Relaxed structures: LiCa2CuO4

Superlattices of LiCa2CuO4 and LiBa2CuO4 were built with (100) interfaces. Each has n planes of Ca and then n of Ba, and n was varied. Indices refer to the conventional cell of the ordered crystal (P4/mmm). On the tetragonal axes of the simpler crystal in which Li and Cu aren't told apart, (100) is of the type {110}. Each stands free: its atoms and lattice relaxed, so the two kinds of layer share one in-plane lattice. The two pure crystals are given unstrained, in the same structure.

LiCa2CuO4 (P4/mmm), relaxed in HSE06 (VASP):
{"group": "P4/mmm", "cell": {"a": 5.387, "c": 3.17}, "sites": [["Ca", "2e", 0, 0.5, 0.5], ["Cu", "1c", 0.5, 0.5, 0], ["Li", "1a", 0, 0, 0], ["O", "4j", 0.2597, 0.2597, 0]]}

LiCa2CuO4 (P4/mmm), relaxed in r2SCAN (VASP):
{"group": "P4/mmm", "cell": {"a": 5.387, "c": 3.166}, "sites": [["Ca", "2e", 0, 0.5, 0.5], ["Cu", "1c", 0.5, 0.5, 0], ["Li", "1a", 0, 0, 0], ["O", "4j", 0.2584, 0.2584, 0]]}

LiBaCaCuO4 (Pmmm), 1 + 1 superlattice, relaxed in PBEsol (VASP):
{"group": "Pmmm", "cell": {"a": 3.409, "b": 5.455, "c": 5.63}, "sites": [["Ba", "1f", 0.5, 0.5, 0], ["Ca", "1d", 0.5, 0, 0.5], ["Cu", "1g", 0, 0.5, 0.5], ["Li", "1a", 0, 0, 0], ["O", "4u", 0, 0.2488, 0.2748]]}

LiBaCaCuO4 (Pmmm), 1 + 1 superlattice, relaxed in r2SCAN (VASP):
{"group": "Pmmm", "cell": {"a": 3.438, "b": 5.482, "c": 5.664}, "sites": [["Ba", "1f", 0.5, 0.5, 0], ["Ca", "1d", 0.5, 0, 0.5], ["Cu", "1g", 0, 0.5, 0.5], ["Li", "1a", 0, 0, 0], ["O", "4u", 0, 0.2497, 0.2753]]}

LiBaCaCuO4 (Pmm2), 2 + 2 superlattice, unstable to distortion according to a learned potential, relaxed in PBEsol (VASP):
{"group": "Pmm2", "cell": {"a": 3.418, "b": 5.551, "c": 11.096}, "sites": [["Ba", "1c", 0.5, 0, 0.7411], ["Ba", "1d", 0.5, 0.5, 0.0039], ["Ca", "1c", 0.5, 0, 0.2563], ["Ca", "1d", 0.5, 0.5, 0.4976], ["Cu", "1b", 0, 0.5, 0.2562], ["Cu", "1b", 0, 0.5, 0.7429], ["Li", "1a", 0, 0, 0.0099], ["Li", "1a", 0, 0, 0.4934], ["O", "2g", 0, 0.2465, 0.144], ["O", "2g", 0, 0.2617, 0.3731], ["O", "2g", 0, 0.2648, 0.8644], ["O", "2g", 0, 0.2764, 0.6177]]}

LiBaCaCuO4 (Pmm2), 2 + 2 superlattice, unstable to distortion according to a learned potential, relaxed in r2SCAN (VASP):
{"group": "Pmm2", "cell": {"a": 3.448, "b": 5.581, "c": 11.161}, "sites": [["Ba", "1c", 0.5, 0, 0.7412], ["Ba", "1d", 0.5, 0.5, 0.0033], ["Ca", "1c", 0.5, 0, 0.2567], ["Ca", "1d", 0.5, 0.5, 0.4977], ["Cu", "1b", 0, 0.5, 0.2564], ["Cu", "1b", 0, 0.5, 0.7425], ["Li", "1a", 0, 0, 0.0117], ["Li", "1a", 0, 0, 0.4935], ["O", "2g", 0, 0.2477, 0.1442], ["O", "2g", 0, 0.2624, 0.3728], ["O", "2g", 0, 0.2657, 0.8636], ["O", "2g", 0, 0.2766, 0.6179]]}

LiBa2CuO4 (P4/mmm), relaxed in HSE06 (VASP):
{"group": "P4/mmm", "cell": {"a": 5.695, "c": 3.736}, "sites": [["Ba", "2e", 0, 0.5, 0.5], ["Cu", "1c", 0.5, 0.5, 0], ["Li", "1a", 0, 0, 0], ["O", "4j", 0.2673, 0.2673, 0]]}

LiBa2CuO4 (P4/mmm), relaxed in r2SCAN (VASP):
{"group": "P4/mmm", "cell": {"a": 5.687, "c": 3.761}, "sites": [["Ba", "2e", 0, 0.5, 0.5], ["Cu", "1c", 0.5, 0.5, 0], ["Li", "1a", 0, 0, 0], ["O", "4j", 0.2657, 0.2657, 0]]}
